Relaxed crystal structures

LaO (Fm-3m), no spin, relaxed in r2SCAN:
{"group": "Fm-3m", "cell": {"a": 5.149}, "sites": [["La", "4a", 0, 0, 0], ["O", "4b", 0.5, 0.5, 0.5]]}

CaLaO2 (P-3m1), relaxed in r2SCAN:
{"group": "P-3m1", "cell": {"a": 3.513, "c": 104.346}, "sites": [["O", "1a", 0, 0, 0], ["Ca", "2d", "1/3", "2/3", 0.013], ["O", "2d", "2/3", "1/3", 0.026], ["Ca", "2c", 0, 0, 0.039], ["O", "2d", "1/3", "2/3", 0.052], ["Ca", "2d", "2/3", "1/3", 0.0649], ["O", "2c", 0, 0, 0.0779], ["Ca", "2d", "1/3", "2/3", 0.0909], ["O", "2d", "2/3", "1/3", 0.1039], ["Ca", "2c", 0, 0, 0.1169], ["O", "2d", "1/3", "2/3", 0.1299], ["Ca", "2d", "2/3", "1/3", 0.1429], ["O", "2c", 0, 0, 0.1558], ["Ca", "2d", "1/3", "2/3", 0.1688], ["O", "2d", "2/3", "1/3", 0.1818], ["Ca", "2c", 0, 0, 0.1948], ["O", "2d", "1/3", "2/3", 0.2078], ["Ca", "2d", "2/3", "1/3", 0.2208], ["O", "2c", 0, 0, 0.2336], ["La", "2d", "1/3", "2/3", 0.2491], ["O", "2d", "2/3", "1/3", 0.2638], ["La", "2c", 0, 0, 0.2782], ["O", "2d", "1/3", "2/3", 0.2929], ["La", "2d", "2/3", "1/3", 0.308], ["O", "2c", 0, 0, 0.3228], ["La", "2d", "1/3", "2/3", 0.3375], ["O", "2d", "2/3", "1/3", 0.3522], ["La", "2c", 0, 0, 0.367], ["O", "2d", "1/3", "2/3", 0.3818], ["La", "2d", "2/3", "1/3", 0.3966], ["O", "2c", 0, 0, 0.4114], ["La", "2d", "1/3", "2/3", 0.4261], ["O", "2d", "2/3", "1/3", 0.4409], ["La", "2c", 0, 0, 0.4557], ["O", "2d", "1/3", "2/3", 0.4705], ["La", "2d", "2/3", "1/3", 0.4853], ["O", "1b", 0, 0, 0.5]]}

CaLaO2 (P4/nmm), relaxed in r2SCAN:
{"group": "P4/nmm", "origin": 2, "cell": {"a": 3.554, "c": 99.089}, "sites": [["Ca", "2c", 0.25, 0.25, 0.0118], ["O", "2c", 0.75, 0.75, 0.0118], ["Ca", "2c", 0.75, 0.75, 0.0355], ["O", "2c", 0.25, 0.25, 0.0355], ["Ca", "2c", 0.25, 0.25, 0.0591], ["O", "2c", 0.75, 0.75, 0.0591], ["Ca", "2c", 0.75, 0.75, 0.0828], ["O", "2c", 0.25, 0.25, 0.0828], ["Ca", "2c", 0.25, 0.25, 0.1065], ["O", "2c", 0.75, 0.75, 0.1065], ["Ca", "2c", 0.75, 0.75, 0.1301], ["O", "2c", 0.25, 0.25, 0.1301], ["Ca", "2c", 0.25, 0.25, 0.1538], ["O", "2c", 0.75, 0.75, 0.1538], ["Ca", "2c", 0.75, 0.75, 0.1774], ["O", "2c", 0.25, 0.25, 0.1774], ["Ca", "2c", 0.25, 0.25, 0.2011], ["O", "2c", 0.75, 0.75, 0.2011], ["Ca", "2c", 0.75, 0.75, 0.2247], ["O", "2c", 0.25, 0.25, 0.2248], ["La", "2c", 0.25, 0.25, 0.2507], ["O", "2c", 0.75, 0.75, 0.2485], ["La", "2c", 0.75, 0.75, 0.2758], ["O", "2c", 0.25, 0.25, 0.2768], ["La", "2c", 0.25, 0.25, 0.3025], ["O", "2c", 0.75, 0.75, 0.3026], ["La", "2c", 0.75, 0.75, 0.3293], ["O", "2c", 0.25, 0.25, 0.3285], ["La", "2c", 0.25, 0.25, 0.3548], ["O", "2c", 0.75, 0.75, 0.3557], ["La", "2c", 0.75, 0.75, 0.3819], ["O", "2c", 0.25, 0.25, 0.3813], ["La", "2c", 0.25, 0.25, 0.4079], ["O", "2c", 0.75, 0.75, 0.408], ["La", "2c", 0.75, 0.75, 0.4341], ["O", "2c", 0.25, 0.25, 0.4343], ["La", "2c", 0.25, 0.25, 0.4605], ["O", "2c", 0.75, 0.75, 0.4605], ["La", "2c", 0.75, 0.75, 0.487], ["O", "2c", 0.25, 0.25, 0.4868]]}

CaLaO2 (P-3m1), relaxed in r2SCAN:
{"group": "P-3m1", "cell": {"a": 3.822, "c": 12.234}, "sites": [["La", "2d", "1/3", "2/3", 0.1316], ["O", "2d", "2/3", "1/3", 0.0739], ["O", "2c", 0, 0, 0.2605], ["Ca", "2d", "2/3", "1/3", 0.3661]]}

SrCaO2 (R-3m), no spin, relaxed in r2SCAN:
{"group": "R-3m", "cell": {"a": 3.517, "c": 17.29}, "sites": [["Ca", "3a", 0, 0, 0], ["Sr", "3b", 0, 0, 0.5], ["O", "6c", 0, 0, 0.2549]]}

SrCaO2 (P-3m1), no spin, relaxed in r2SCAN:
{"group": "P-3m1", "cell": {"a": 3.518, "c": 103.658}, "sites": [["O", "1a", 0, 0, 0], ["Ca", "2d", "1/3", "2/3", 0.0131], ["O", "2d", "2/3", "1/3", 0.0261], ["Ca", "2c", 0, 0, 0.0392], ["O", "2d", "1/3", "2/3", 0.0523], ["Ca", "2d", "2/3", "1/3", 0.0653], ["O", "2c", 0, 0, 0.0784], ["Ca", "2d", "1/3", "2/3", 0.0915], ["O", "2d", "2/3", "1/3", 0.1045], ["Ca", "2c", 0, 0, 0.1176], ["O", "2d", "1/3", "2/3", 0.1306], ["Ca", "2d", "2/3", "1/3", 0.1437], ["O", "2c", 0, 0, 0.1568], ["Ca", "2d", "1/3", "2/3", 0.1698], ["O", "2d", "2/3", "1/3", 0.1829], ["Ca", "2c", 0, 0, 0.196], ["O", "2d", "1/3", "2/3", 0.209], ["Ca", "2d", "2/3", "1/3", 0.2221], ["O", "2c", 0, 0, 0.2352], ["Sr", "2d", "1/3", "2/3", 0.2499], ["O", "2d", "2/3", "1/3", 0.2646], ["Sr", "2c", 0, 0, 0.2793], ["O", "2d", "1/3", "2/3", 0.294], ["Sr", "2d", "2/3", "1/3", 0.3087], ["O", "2c", 0, 0, 0.3235], ["Sr", "2d", "1/3", "2/3", 0.3382], ["O", "2d", "2/3", "1/3", 0.3529], ["Sr", "2c", 0, 0, 0.3676], ["O", "2d", "1/3", "2/3", 0.3823], ["Sr", "2d", "2/3", "1/3", 0.397], ["O", "2c", 0, 0, 0.4117], ["Sr", "2d", "1/3", "2/3", 0.4264], ["O", "2d", "2/3", "1/3", 0.4412], ["Sr", "2c", 0, 0, 0.4559], ["O", "2d", "1/3", "2/3", 0.4706], ["Sr", "2d", "2/3", "1/3", 0.4853], ["O", "1b", 0, 0, 0.5]]}

CaLaO2 (P-3m1), relaxed in r2SCAN:
{"group": "P-3m1", "cell": {"a": 3.51, "c": 52.229}, "sites": [["Ca", "1a", 0, 0, 0], ["Ca", "2c", 0, 0, 0.1557], ["Ca", "2d", "1/3", "2/3", 0.0519], ["Ca", "2d", "1/3", "2/3", 0.2075], ["Ca", "2d", "1/3", "2/3", 0.8962], ["La", "1b", 0, 0, 0.5], ["La", "2c", 0, 0, 0.3224], ["La", "2d", "1/3", "2/3", 0.3819], ["La", "2d", "1/3", "2/3", 0.5592], ["La", "2d", "1/3", "2/3", 0.7358], ["O", "2c", 0, 0, 0.0778], ["O", "2c", 0, 0, 0.2333], ["O", "2c", 0, 0, 0.4115], ["O", "2d", "1/3", "2/3", 0.1298], ["O", "2d", "1/3", "2/3", 0.2935], ["O", "2d", "1/3", "2/3", 0.4705], ["O", "2d", "1/3", "2/3", 0.6482], ["O", "2d", "1/3", "2/3", 0.8183], ["O", "2d", "1/3", "2/3", 0.9741]]}
